Relaxed point defects in ZrInPtLi (F-43m)

Each is one defect in a periodic cell, named by the atoms that it adds and removes. Nearby atoms may have rearranged, and its site needn't be the most stable one. Unless it was free, the lattice is the bulk crystal's, which may come from another functional.

One Zr vacancy (In13Li13Pt13Zr12, charge +2), relaxed in r2SCAN:
51
Lattice="9.7624 0 -3.2541 3.2541 -9.7624 0 0 3.2541 -9.7624" pbc="T T T"
Li 12.001 -5.491 -12.025
Pt 8.138 -4.859 -11.387
Li 8.137 -1.615 -11.378
Pt 8.134 1.641 -11.399
In 6.61 -6.516 -9.751
Zr 9.833 -6.421 -9.803
Zr 6.464 -3.276 -9.84
In 3.259 -3.155 -9.77
In 6.516 -0.005 -9.759
Zr 9.826 0.063 -9.819
In 9.764 -3.261 -9.746
Zr 3.214 0.064 -9.702
Li 1.011 2.234 -8.757
Pt 4.915 -4.88 -8.152
Pt 8.109 -1.645 -8.165
Li 8.116 -4.864 -8.12
Pt 11.369 -4.868 -8.071
Pt 1.622 -1.627 -8.101
Li 4.887 -1.612 -8.136
Pt 4.972 1.601 -8.121
Li 8.085 1.627 -8.111
Zr 3.183 -3.305 -6.551
In 9.742 -0.006 -6.599
Zr 6.469 -6.584 -6.546
In 9.749 -6.497 -6.513
In 6.529 -3.224 -6.48
Zr 9.691 -3.218 -6.466
Zr 6.529 -0.065 -6.451
In 3.261 0.007 -6.522
In 3.249 -6.495 -6.441
Pt 4.894 -8.129 -4.882
Li 8.113 -8.124 -4.889
Pt 11.404 -8.135 -4.878
Li 4.906 -4.88 -4.885
Pt 8.108 -4.933 -4.902
Li 11.4 -4.887 -4.934
Pt 4.82 -1.66 -4.907
Li 1.64 -1.637 -4.914
Li 8.716 -1.049 -4.295
In 3.271 -3.266 -3.28
In 9.77 -3.349 -3.279
Zr 6.526 -3.22 -3.303
In 6.42 -0.009 -3.275
Zr 9.798 -6.562 -3.186
Zr 3.329 -6.546 -3.203
In 6.5 -6.501 -3.243
Zr 3.199 0.07 -3.228
Pt 4.89 -4.81 -1.631
Pt 1.628 -1.626 -1.627
Li 4.884 -1.642 -1.629
Li 4.299 -8.74 -1.032

One Zr vacancy (In13Li13Pt13Zr12, charge -2), relaxed in r2SCAN:
51
Lattice="9.7624 0 -3.2541 3.2541 -9.7624 0 0 3.2541 -9.7624" pbc="T T T"
Li 12.004 -5.51 -12.022
Pt 8.13 -4.872 -11.391
Li 8.145 -1.633 -11.387
Pt 8.098 1.581 -11.352
In 6.581 -6.525 -9.761
Zr 9.824 -6.474 -9.799
Zr 6.468 -3.281 -9.826
In 9.779 -3.28 -9.772
In 3.262 -3.2 -9.765
In 6.5 -0.013 -9.751
Zr 9.802 0.042 -9.809
Zr 3.215 0.053 -9.697
Li 0.962 2.245 -8.742
Pt 8.123 -1.652 -8.179
Li 8.117 -4.855 -8.118
Pt 11.386 -4.865 -8.083
Pt 4.942 -4.837 -8.106
Pt 1.624 -1.623 -8.119
Li 4.905 -1.628 -8.135
Pt 4.927 1.625 -8.117
Li 8.126 1.629 -8.128
Zr 3.211 -3.303 -6.57
In 9.767 -0.038 -6.567
Zr 6.464 -6.553 -6.545
In 3.265 -6.486 -6.468
In 9.754 -6.492 -6.517
In 6.538 -3.215 -6.467
Zr 9.7 -3.207 -6.469
In 3.248 0.018 -6.526
Zr 6.542 -0.028 -6.473
Pt 4.88 -8.13 -4.876
Li 8.138 -8.122 -4.919
Pt 11.359 -8.101 -4.93
Li 4.903 -4.866 -4.883
Pt 8.111 -4.92 -4.881
Li 11.404 -4.879 -4.926
Li 1.648 -1.638 -4.927
Pt 4.822 -1.631 -4.901
Li 8.732 -1.001 -4.262
In 3.276 -3.256 -3.278
In 9.778 -3.323 -3.292
Zr 6.531 -3.205 -3.274
In 6.458 -0.013 -3.266
Zr 9.808 -6.57 -3.235
Zr 3.299 -6.545 -3.199
In 6.495 -6.505 -3.242
Zr 3.198 0.066 -3.22
Pt 4.879 -4.827 -1.633
Pt 1.654 -1.652 -1.643
Li 4.877 -1.637 -1.623
Li 4.239 -8.75 -1.012

One Zr vacancy (In13Li13Pt13Zr12, charge +1, atomic moments summing to 0.6 μB), relaxed in r2SCAN:
51
Lattice="9.7624 0 -3.2541 3.2541 -9.7624 0 0 3.2541 -9.7624" pbc="T T T"
Li 12.004 -5.509 -12.014
Pt 8.141 -4.862 -11.386
Li 8.14 -1.62 -11.378
Pt 8.116 1.619 -11.385
In 6.605 -6.518 -9.753
Zr 9.832 -6.44 -9.805
Zr 6.471 -3.275 -9.844
In 3.253 -3.162 -9.775
In 6.508 -0.007 -9.756
Zr 9.805 0.058 -9.816
In 9.77 -3.268 -9.746
Zr 3.212 0.062 -9.699
Li 0.993 2.237 -8.747
Pt 8.113 -1.648 -8.168
Pt 4.919 -4.864 -8.146
Li 8.115 -4.862 -8.122
Pt 11.372 -4.871 -8.069
Pt 1.621 -1.628 -8.106
Li 4.894 -1.621 -8.139
Pt 4.959 1.61 -8.111
Li 8.094 1.631 -8.118
Zr 3.188 -3.301 -6.556
In 9.744 -0.011 -6.594
Zr 6.46 -6.573 -6.546
In 3.26 -6.488 -6.451
In 9.749 -6.493 -6.515
In 6.532 -3.225 -6.476
Zr 9.696 -3.214 -6.466
Zr 6.532 -0.065 -6.462
In 3.255 0.009 -6.524
Pt 4.893 -8.131 -4.88
Li 8.115 -8.125 -4.899
Pt 11.401 -8.129 -4.887
Li 4.905 -4.868 -4.882
Pt 8.113 -4.931 -4.898
Li 11.402 -4.887 -4.937
Pt 4.819 -1.652 -4.904
Li 1.642 -1.631 -4.917
Li 8.716 -1.047 -4.277
In 3.268 -3.259 -3.277
In 9.779 -3.34 -3.285
Zr 6.528 -3.217 -3.291
In 6.431 0 -3.286
Zr 9.802 -6.562 -3.193
Zr 3.334 -6.542 -3.21
In 6.506 -6.503 -3.244
Zr 3.201 0.076 -3.224
Pt 4.882 -4.817 -1.634
Pt 1.633 -1.628 -1.631
Li 4.888 -1.642 -1.628
Li 4.287 -8.75 -1.022

One Pt vacancy (In13Li13Pt12Zr13, charge +2), relaxed in r2SCAN:
51
Lattice="9.7624 0 -3.2541 3.2541 -9.7624 0 0 3.2541 -9.7624" pbc="T T T"
Zr 12.989 -6.471 -12.973
Pt 8.129 -4.89 -11.385
Li 11.289 -4.891 -11.405
Li 8.165 -1.597 -11.416
Pt 8.131 1.631 -11.385
Zr 6.519 -3.215 -9.777
In 9.77 -3.249 -9.77
Zr 3.252 0.002 -9.765
In 6.51 0.012 -9.771
Zr 9.761 0.002 -9.759
In 6.506 -6.477 -9.729
Zr 9.758 -6.519 -9.746
In 3.326 -3.323 -9.696
Li 4.884 -1.548 -8.16
Li 8.178 1.652 -8.176
Li 8.196 -4.877 -8.115
Pt 11.39 -4.874 -8.142
Pt 1.628 -1.615 -8.139
Pt 8.134 -1.632 -8.142
Li 1.627 1.558 -8.135
Pt 4.867 1.627 -8.115
In 3.337 -6.453 -6.595
Zr 3.28 -3.312 -6.591
In 6.48 -3.31 -6.579
Zr 6.503 -6.509 -6.489
In 9.774 -6.506 -6.507
Zr 9.784 -3.252 -6.497
In 3.251 -0.012 -6.5
Zr 6.517 0.014 -6.525
In 9.757 0.001 -6.505
Pt 4.883 -8.137 -4.863
Li 8.154 -8.143 -4.903
Pt 11.382 -8.143 -4.874
Pt 8.132 -4.877 -4.884
Li 1.64 -1.631 -4.911
Pt 4.879 -1.648 -4.898
Li 8.132 -1.647 -4.914
Li 4.869 -4.887 -4.815
Li 11.423 -4.9 -4.847
Zr 3.243 -6.503 -3.25
In 6.516 -6.504 -3.254
Zr 9.752 -6.496 -3.267
In 3.257 -3.252 -3.267
In 9.764 -3.249 -3.26
Zr 3.251 0.003 -3.272
In 6.512 -0.018 -3.271
Zr 6.508 -3.259 -3.25
Li 4.87 -8.118 -1.701
Pt 4.881 -4.875 -1.626
Pt 1.626 -1.596 -1.605
Li 4.882 -1.623 -1.646

One Pt vacancy (In13Li13Pt12Zr13, charge -2, atomic moments summing to 1.3 μB), relaxed in r2SCAN:
51
Lattice="9.7624 0 -3.2541 3.2541 -9.7624 0 0 3.2541 -9.7624" pbc="T T T"
Pt 8.148 -4.885 -11.399
Li 11.318 -4.876 -11.4
Li 8.11 -1.665 -11.362
Pt 8.125 1.622 -11.38
Zr 9.761 -6.518 -9.767
In 9.767 -3.251 -9.767
Zr 3.252 0.001 -9.78
In 6.515 -0.014 -9.768
Zr 9.76 0.005 -9.76
Zr 3.334 -6.421 -9.677
In 6.439 -6.429 -9.691
In 3.333 -3.333 -9.694
Zr 6.42 -3.334 -9.676
Li 8.217 -4.886 -8.15
Pt 4.885 1.619 -8.151
Li 8.172 1.654 -8.171
Pt 11.381 -4.886 -8.127
Pt 1.623 -1.62 -8.146
Pt 8.151 -1.613 -8.127
Li 4.871 -1.548 -8.147
Li 1.642 1.55 -8.144
In 3.33 -6.431 -6.589
Zr 6.418 -6.416 -6.592
Zr 3.342 -3.341 -6.596
In 6.444 -3.321 -6.585
In 9.751 -6.512 -6.517
Zr 9.762 -3.248 -6.499
In 3.259 -0.004 -6.512
Zr 6.52 0.002 -6.513
In 9.774 -0.007 -6.503
Pt 4.876 -8.144 -4.878
Li 8.102 -8.104 -4.933
Pt 11.381 -8.118 -4.894
Pt 8.142 -4.87 -4.874
Li 11.431 -4.914 -4.872
Li 1.673 -1.665 -4.933
Pt 4.887 -1.617 -4.874
Li 8.152 -1.616 -4.877
Li 4.892 -4.873 -4.811
Zr 3.249 -6.509 -3.261
In 6.518 -6.51 -3.259
Zr 9.765 -6.5 -3.266
In 3.256 -3.256 -3.272
In 9.762 -3.251 -3.253
Zr 6.514 -3.24 -3.255
Zr 3.262 -0.003 -3.252
In 6.519 0.004 -3.268
Li 4.899 -8.138 -1.71
Pt 4.877 -4.871 -1.638
Pt 1.644 -1.63 -1.633
Li 4.863 -1.599 -1.608

One Pt vacancy (In13Li13Pt12Zr13, charge -4), relaxed in r2SCAN:
51
Lattice="9.7624 0 -3.2541 3.2541 -9.7624 0 0 3.2541 -9.7624" pbc="T T T"
Pt 8.154 -4.883 -11.406
Li 11.304 -4.87 -11.389
Li 8.098 -1.69 -11.352
Pt 8.112 1.616 -11.38
Zr 9.758 -6.52 -9.768
In 9.766 -3.248 -9.759
Zr 3.25 -0.002 -9.781
In 6.52 -0.021 -9.772
Zr 9.76 0.01 -9.759
In 6.431 -6.424 -9.679
In 3.34 -3.344 -9.693
Zr 3.369 -6.382 -9.639
Zr 6.389 -3.368 -9.639
Pt 1.612 -1.619 -8.151
Li 4.867 -1.537 -8.157
Pt 4.895 1.612 -8.167
Li 8.175 1.657 -8.168
Li 8.226 -4.89 -8.143
Pt 11.371 -4.892 -8.111
Pt 8.163 -1.594 -8.116
Li 1.642 1.539 -8.146
In 3.334 -6.421 -6.596
Zr 6.374 -6.381 -6.626
Zr 3.377 -3.379 -6.631
In 6.437 -3.33 -6.592
In 9.74 -6.519 -6.52
Zr 9.755 -3.245 -6.495
In 3.261 -0.007 -6.519
Zr 6.518 -0.009 -6.512
In 9.782 -0.008 -6.494
Li 1.698 -1.679 -4.95
Pt 4.871 -8.157 -4.878
Li 8.077 -8.097 -4.95
Pt 11.371 -8.11 -4.906
Pt 8.156 -4.865 -4.864
Li 11.437 -4.922 -4.883
Pt 4.886 -1.603 -4.858
Li 8.167 -1.595 -4.859
Li 4.892 -4.866 -4.8
Zr 3.253 -6.512 -3.264
In 6.518 -6.508 -3.266
Zr 9.776 -6.505 -3.269
In 3.254 -3.257 -3.28
In 9.763 -3.25 -3.25
Zr 6.516 -3.236 -3.262
In 6.52 0.01 -3.269
Zr 3.26 -0.001 -3.239
Li 4.907 -8.133 -1.717
Pt 4.875 -4.857 -1.649
Pt 1.654 -1.638 -1.638
Li 4.856 -1.602 -1.601

One Pt vacancy (In13Li13Pt12Zr13, charge -1, atomic moments summing to 0.7 μB), relaxed in r2SCAN:
51
Lattice="9.7624 0 -3.2541 3.2541 -9.7624 0 0 3.2541 -9.7624" pbc="T T T"
Pt 8.139 -4.883 -11.394
Li 11.327 -4.879 -11.404
Li 8.118 -1.651 -11.365
Pt 8.13 1.621 -11.387
Zr 9.764 -6.519 -9.767
In 9.77 -3.254 -9.769
Zr 3.252 0.005 -9.781
In 6.511 -0.008 -9.768
Zr 9.761 0.003 -9.76
Zr 3.316 -6.444 -9.709
In 6.437 -6.427 -9.692
In 3.337 -3.334 -9.694
Zr 6.436 -3.316 -9.705
Li 8.21 -4.886 -8.153
Li 8.17 1.652 -8.173
Pt 11.387 -4.885 -8.131
Pt 1.627 -1.615 -8.146
Li 4.872 -1.552 -8.145
Pt 8.15 -1.615 -8.132
Li 1.642 1.556 -8.141
Pt 4.883 1.62 -8.143
In 3.334 -6.432 -6.588
Zr 6.435 -6.432 -6.56
Zr 3.325 -3.32 -6.566
In 6.438 -3.323 -6.586
In 9.757 -6.51 -6.515
Zr 9.761 -3.252 -6.501
In 3.259 -0.002 -6.509
Zr 6.52 0.005 -6.511
In 9.772 -0.007 -6.506
Pt 4.88 -8.139 -4.874
Li 8.117 -8.107 -4.926
Pt 11.389 -8.125 -4.886
Pt 8.133 -4.875 -4.878
Li 11.432 -4.913 -4.87
Li 1.661 -1.659 -4.926
Pt 4.886 -1.626 -4.882
Li 8.142 -1.63 -4.886
Li 4.89 -4.871 -4.809
Zr 3.248 -6.509 -3.259
In 6.518 -6.508 -3.256
Zr 9.762 -6.497 -3.266
In 3.254 -3.253 -3.265
In 9.766 -3.254 -3.258
Zr 3.263 -0.004 -3.266
In 6.517 0.002 -3.269
Zr 6.51 -3.241 -3.246
Li 4.899 -8.142 -1.71
Pt 4.877 -4.88 -1.637
Pt 1.637 -1.624 -1.631
Li 4.865 -1.593 -1.609

One Pt vacancy (In13Li13Pt12Zr13, charge -3, atomic moments summing to 0.7 μB), relaxed in r2SCAN:
51
Lattice="9.7624 0 -3.2541 3.2541 -9.7624 0 0 3.2541 -9.7624" pbc="T T T"
Pt 8.144 -4.883 -11.402
Li 11.316 -4.877 -11.397
Li 8.109 -1.671 -11.356
Pt 8.117 1.615 -11.383
Zr 9.761 -6.521 -9.767
In 9.769 -3.251 -9.764
Zr 3.251 0.002 -9.781
In 6.516 -0.017 -9.769
Zr 9.76 0.005 -9.757
Zr 3.356 -6.403 -9.668
In 6.432 -6.425 -9.686
In 3.343 -3.342 -9.696
Zr 6.401 -3.349 -9.667
Li 8.216 -4.888 -8.152
Pt 1.617 -1.615 -8.152
Pt 4.891 1.615 -8.159
Li 8.174 1.655 -8.17
Pt 11.382 -4.891 -8.117
Pt 8.16 -1.6 -8.12
Li 4.864 -1.544 -8.15
Li 1.642 1.547 -8.14
In 3.337 -6.427 -6.589
Zr 6.39 -6.394 -6.597
Zr 3.365 -3.361 -6.603
In 6.433 -3.327 -6.587
In 9.745 -6.515 -6.519
Zr 9.755 -3.249 -6.499
In 3.26 -0.004 -6.516
Zr 6.518 -0.004 -6.512
In 9.779 -0.009 -6.497
Pt 4.875 -8.151 -4.877
Li 8.093 -8.096 -4.944
Pt 11.378 -8.115 -4.897
Pt 8.145 -4.869 -4.87
Li 11.437 -4.919 -4.877
Li 1.684 -1.674 -4.943
Pt 4.883 -1.614 -4.87
Li 8.155 -1.61 -4.87
Li 4.89 -4.867 -4.8
Zr 3.252 -6.512 -3.26
In 6.518 -6.508 -3.261
Zr 9.772 -6.501 -3.267
In 3.254 -3.255 -3.273
In 9.766 -3.251 -3.256
Zr 6.513 -3.237 -3.254
Zr 3.262 -0.001 -3.25
In 6.517 0.007 -3.269
Li 4.906 -8.139 -1.716
Pt 4.875 -4.868 -1.645
Pt 1.65 -1.632 -1.636
Li 4.859 -1.595 -1.603

One interstitial Zr atom (In13Li13Pt13Zr14, charge +2, atomic moments summing to 1.6 μB), loosely relaxed in r2SCAN:
53
Lattice="9.7624 0 -3.2541 3.2541 -9.7624 0 0 3.2541 -9.7624" pbc="T T T"
Li 11.288 -4.93 -11.387
Li 8.139 -1.518 -11.424
Pt 8.065 1.604 -11.428
Pt 8.267 -5.049 -11.222
In 6.448 -6.5 -9.76
In 3.218 -3.208 -9.83
In 9.707 -3.204 -9.77
Zr 3.215 0.03 -9.779
In 6.485 0.004 -9.784
Zr 9.722 0.025 -9.762
Zr 9.775 -6.555 -9.689
Zr 6.455 -3.23 -9.684
Pt 1.472 -1.474 -8.26
Li 8.177 -4.894 -8.22
Pt 4.786 -4.834 -8.15
Li 4.904 -1.504 -8.179
Li 1.553 1.588 -8.235
Pt 11.306 -4.823 -8.137
Pt 8.108 -1.568 -8.134
Pt 4.853 1.617 -8.146
Li 8.1 1.572 -8.077
Zr 3.039 -2.979 -6.778
In 3.152 -6.642 -6.598
Zr 6.487 -6.498 -6.641
In 6.562 -3.198 -6.563
In 9.737 -6.491 -6.517
Zr 9.697 -3.239 -6.528
Zr 6.444 0.039 -6.494
In 9.745 0.044 -6.533
In 3.193 0.076 -6.525
Zr 4.332 -4.505 -5.22
Pt 11.341 -8.129 -4.889
Pt 4.918 -8.048 -4.851
Li 8.042 -8.03 -4.929
Pt 8.1 -4.92 -4.872
Li 11.301 -4.868 -4.879
Pt 4.79 -1.605 -4.926
Li 8.129 -1.538 -4.928
Li 1.583 -1.609 -4.844
Li 5.827 -5.703 -4.305
Zr 12.948 -9.718 -3.269
Zr 3.224 -6.492 -3.255
Zr 9.749 -6.49 -3.273
Zr 6.475 -3.195 -3.288
In 9.669 -3.185 -3.345
Zr 3.236 0.004 -3.265
In 6.462 0.006 -3.295
In 3.134 -3.143 -3.089
In 6.735 -6.785 -2.809
Pt 4.906 -4.873 -1.696
Li 4.783 -8.171 -1.604
Li 4.909 -1.556 -1.582
Pt 1.551 -1.547 -1.617

One interstitial Zr atom (In13Li13Pt13Zr14, charge +4), loosely relaxed in r2SCAN:
53
Lattice="9.7624 0 -3.2541 3.2541 -9.7624 0 0 3.2541 -9.7624" pbc="T T T"
Pt 8.079 -4.832 -11.436
Li 11.313 -4.776 -11.413
Pt 8.084 1.634 -11.36
Li 8.152 -1.53 -11.301
In 6.415 -6.42 -9.83
Zr 9.671 -6.43 -9.759
In 3.131 -3.172 -9.772
In 9.693 -3.211 -9.78
In 6.422 0.05 -9.773
Zr 3.134 0.077 -9.755
Zr 6.399 -3.172 -9.729
Zr 9.72 0.072 -9.735
Pt 4.757 -4.778 -8.159
Li 8.117 -4.784 -8.199
Pt 8.1 -1.568 -8.174
Li 4.728 -1.527 -8.18
Li 1.5 1.627 -8.206
Pt 4.797 1.694 -8.19
Li 8.035 1.702 -8.184
Pt 11.315 -4.826 -8.132
Pt 1.527 -1.539 -8.127
Zr 6.399 -6.413 -6.769
In 3.116 -6.471 -6.571
In 6.458 -3.14 -6.569
Zr 6.498 0.006 -6.629
In 9.634 -6.465 -6.495
Zr 9.676 -3.205 -6.518
Zr 3.126 -3.122 -6.544
In 3.187 0.11 -6.483
In 9.698 0.078 -6.533
Li 8.585 -8.686 -4.857
Pt 11.287 -8.112 -4.879
Pt 4.823 -7.955 -4.864
Pt 7.981 -4.804 -4.892
Li 11.296 -4.798 -4.888
Li 1.515 -1.556 -4.89
Pt 4.834 -1.576 -4.883
Li 8.081 -1.54 -4.905
Li 7.378 -7.289 -4.799
Zr 4.829 -4.869 -4.846
Zr 12.939 -9.693 -3.272
Zr 9.682 -6.422 -3.269
In 9.674 -3.205 -3.286
Zr 3.157 0.08 -3.277
Zr 3.064 -6.485 -3.195
In 3.115 -3.118 -3.232
Zr 6.474 -3.137 -3.201
In 6.522 -0.021 -3.135
In 6.388 -6.366 -2.942
Li 4.746 -8.086 -1.61
Pt 4.71 -4.752 -1.603
Li 4.769 -1.574 -1.6
Pt 1.515 -1.539 -1.634

One interstitial Zr atom (In13Li13Pt13Zr14, charge -2), loosely relaxed in r2SCAN:
53
Lattice="9.7624 0 -3.2541 3.2541 -9.7624 0 0 3.2541 -9.7624" pbc="T T T"
Pt 11.146 -1.532 -11.45
Pt 8.138 1.659 -11.462
Li 8.102 -1.646 -11.378
Pt 8.162 -4.927 -11.277
Li 11.625 -4.664 -11.22
In 3.209 -3.254 -9.959
In 6.634 0.146 -9.891
In 6.496 -6.56 -9.742
Zr 9.785 -6.485 -9.717
Zr 6.452 -3.302 -9.712
In 9.787 -3.261 -9.701
Zr 3.236 -0.085 -9.679
Zr 9.747 -0.053 -9.707
Li 5.369 -1.22 -8.599
Li 1.518 1.566 -8.275
Pt 4.846 -4.983 -8.222
Pt 4.897 1.631 -8.17
Li 8.145 -4.939 -8.133
Pt 8.052 -1.611 -8.143
Li 8.039 1.593 -7.997
Pt 11.135 -5.016 -7.891
Zr 3.812 -2.446 -7.311
In 3.248 -6.757 -6.482
Zr 6.408 -6.52 -6.512
In 6.523 -3.311 -6.463
Zr 9.696 -3.244 -6.481
In 9.743 -0.066 -6.521
Zr 6.399 -0.042 -6.478
In 3.177 0.194 -6.503
In 9.589 -6.6 -6.389
Zr 3.517 -4.017 -5.743
Li 1.877 -1.805 -5.054
Pt 11.335 -8.197 -4.909
Li 11.232 -4.906 -4.891
Li 8.064 -8.175 -4.81
Pt 8.027 -4.944 -4.812
Li 8.097 -1.561 -4.849
Pt 4.839 -1.535 -4.754
Pt 4.878 -8.143 -4.729
Li 5.237 -5.267 -4.457
Zr 12.969 -9.743 -3.251
In 9.635 -3.253 -3.312
Zr 6.429 -3.212 -3.255
Zr 3.192 -6.53 -3.227
Zr 9.739 -6.543 -3.199
Zr 3.224 -0.059 -3.184
In 6.5 0.034 -3.19
In 6.597 -6.653 -3.098
In 3.237 -3.283 -2.99
Li 4.839 -8.217 -1.641
Pt 4.998 -4.911 -1.609
Pt 1.554 -1.609 -1.568
Li 4.878 -1.574 -1.522

One interstitial Zr atom (In13Li13Pt13Zr14, charge +3, atomic moments summing to 0.7 μB), loosely relaxed in r2SCAN:
53
Lattice="9.7624 0 -3.2541 3.2541 -9.7624 0 0 3.2541 -9.7624" pbc="T T T"
Pt 8.079 -4.835 -11.43
Li 11.314 -4.778 -11.413
Pt 8.087 1.635 -11.357
Li 8.144 -1.53 -11.314
In 6.419 -6.428 -9.82
Zr 9.676 -6.432 -9.752
In 3.129 -3.171 -9.783
In 9.698 -3.211 -9.783
In 6.433 0.045 -9.774
Zr 3.13 0.09 -9.762
Zr 6.406 -3.177 -9.729
Zr 9.722 0.068 -9.735
Pt 4.745 -4.762 -8.17
Li 8.123 -4.784 -8.189
Pt 8.107 -1.568 -8.173
Li 4.729 -1.517 -8.197
Li 1.479 1.618 -8.211
Pt 4.826 1.673 -8.204
Li 8.041 1.703 -8.178
Pt 11.318 -4.82 -8.125
Pt 1.527 -1.537 -8.134
Zr 6.367 -6.413 -6.774
In 3.119 -6.474 -6.564
In 6.464 -3.127 -6.579
Zr 6.493 0.007 -6.629
In 9.626 -6.46 -6.491
Zr 9.683 -3.199 -6.51
Zr 3.131 -3.116 -6.547
In 3.188 0.115 -6.49
In 9.692 0.076 -6.523
Pt 11.274 -8.111 -4.877
Pt 4.811 -7.992 -4.851
Zr 4.864 -4.867 -4.886
Pt 7.983 -4.792 -4.877
Li 11.306 -4.797 -4.892
Li 1.52 -1.562 -4.889
Pt 4.833 -1.564 -4.88
Li 8.07 -1.538 -4.908
Li 8.578 -8.677 -4.841
Li 7.358 -7.283 -4.815
Zr 12.932 -9.688 -3.269
Zr 9.677 -6.421 -3.271
In 9.669 -3.203 -3.288
Zr 3.154 0.069 -3.269
Zr 3.088 -6.488 -3.199
In 3.121 -3.122 -3.227
Zr 6.462 -3.135 -3.199
In 6.522 -0.023 -3.133
In 6.372 -6.379 -2.94
Li 4.756 -8.103 -1.598
Pt 4.718 -4.746 -1.59
Li 4.774 -1.572 -1.596
Pt 1.509 -1.536 -1.63

One interstitial Zr atom (In13Li13Pt13Zr14, charge +1, atomic moments summing to 2.3 μB), loosely relaxed in r2SCAN:
53
Lattice="9.7624 0 -3.2541 3.2541 -9.7624 0 0 3.2541 -9.7624" pbc="T T T"
Li 11.292 -4.951 -11.384
Li 8.138 -1.52 -11.43
Pt 8.082 1.629 -11.421
Pt 8.265 -5.056 -11.219
In 3.214 -3.216 -9.824
In 9.704 -3.208 -9.773
Zr 3.222 0.033 -9.771
In 6.481 0.001 -9.793
Zr 9.726 0.029 -9.77
Zr 9.781 -6.56 -9.688
In 6.449 -6.502 -9.742
Zr 6.461 -3.238 -9.722
Pt 1.47 -1.467 -8.272
Li 8.16 -4.906 -8.213
Pt 4.794 -4.826 -8.182
Li 4.904 -1.538 -8.172
Li 1.554 1.603 -8.23
Pt 11.313 -4.82 -8.141
Pt 8.12 -1.564 -8.148
Pt 4.856 1.612 -8.138
Li 8.108 1.573 -8.087
Zr 3.004 -2.986 -6.76
In 3.166 -6.631 -6.579
Zr 6.457 -6.486 -6.568
In 6.602 -3.182 -6.587
In 9.723 -6.479 -6.513
Zr 9.711 -3.243 -6.518
Zr 6.453 0.038 -6.51
In 9.737 0.036 -6.52
In 3.179 0.078 -6.525
Zr 4.415 -4.44 -5.295
Li 8.091 -8.097 -4.96
Pt 11.336 -8.126 -4.897
Pt 8.062 -4.929 -4.852
Li 11.322 -4.858 -4.873
Pt 4.799 -1.564 -4.942
Li 8.117 -1.547 -4.915
Pt 4.899 -8.082 -4.815
Li 1.564 -1.59 -4.834
Li 5.643 -5.668 -4.154
Zr 12.958 -9.714 -3.275
Zr 3.194 -6.478 -3.265
Zr 9.77 -6.493 -3.276
Zr 6.449 -3.207 -3.286
In 9.66 -3.185 -3.347
Zr 3.238 -0.011 -3.261
In 6.469 -0.003 -3.293
In 3.149 -3.158 -3.105
In 6.82 -6.802 -2.907
Pt 4.902 -4.908 -1.669
Li 4.807 -8.134 -1.646
Pt 1.56 -1.557 -1.62
Li 4.901 -1.546 -1.575

One interstitial Zr atom (In13Li13Pt13Zr14, charge -1, atomic moments summing to 0.8 μB), loosely relaxed in r2SCAN:
53
Lattice="9.7624 0 -3.2541 3.2541 -9.7624 0 0 3.2541 -9.7624" pbc="T T T"
Pt 11.152 -1.507 -11.473
Li 8.112 -1.638 -11.381
Pt 8.13 1.65 -11.447
Pt 8.163 -4.927 -11.274
Li 11.628 -4.686 -11.173
In 3.199 -3.265 -9.959
In 6.62 0.122 -9.876
In 6.498 -6.561 -9.745
Zr 9.777 -6.496 -9.713
Zr 6.455 -3.3 -9.722
In 9.799 -3.26 -9.71
Zr 9.742 -0.05 -9.707
Zr 3.219 -0.045 -9.71
Li 5.316 -1.238 -8.558
Li 1.511 1.576 -8.259
Pt 4.854 -4.982 -8.224
Pt 4.888 1.608 -8.163
Li 8.139 -4.93 -8.139
Pt 8.054 -1.623 -8.141
Li 8.046 1.59 -8.003
Pt 11.165 -5.016 -7.909
Zr 3.738 -2.467 -7.303
In 3.234 -6.744 -6.475
Zr 6.413 -6.514 -6.51
In 6.522 -3.297 -6.474
Zr 9.697 -3.245 -6.488
In 9.743 -0.063 -6.522
Zr 6.415 -0.033 -6.475
In 3.177 0.193 -6.492
In 9.603 -6.593 -6.406
Zr 3.601 -4.025 -5.717
Li 1.877 -1.83 -5.051
Pt 11.328 -8.197 -4.914
Li 11.23 -4.906 -4.889
Li 8.092 -1.558 -4.856
Li 8.083 -8.168 -4.819
Pt 8.03 -4.947 -4.821
Pt 4.855 -1.531 -4.755
Pt 4.879 -8.134 -4.737
Li 5.252 -5.289 -4.438
Zr 12.967 -9.741 -3.251
Zr 6.434 -3.218 -3.253
In 9.628 -3.237 -3.323
Zr 3.194 -6.536 -3.225
Zr 9.739 -6.539 -3.202
Zr 3.226 -0.051 -3.195
In 6.507 0.042 -3.185
In 6.605 -6.653 -3.091
In 3.219 -3.278 -2.996
Li 4.842 -8.218 -1.642
Pt 4.97 -4.903 -1.601
Pt 1.555 -1.609 -1.576
Li 4.89 -1.574 -1.55
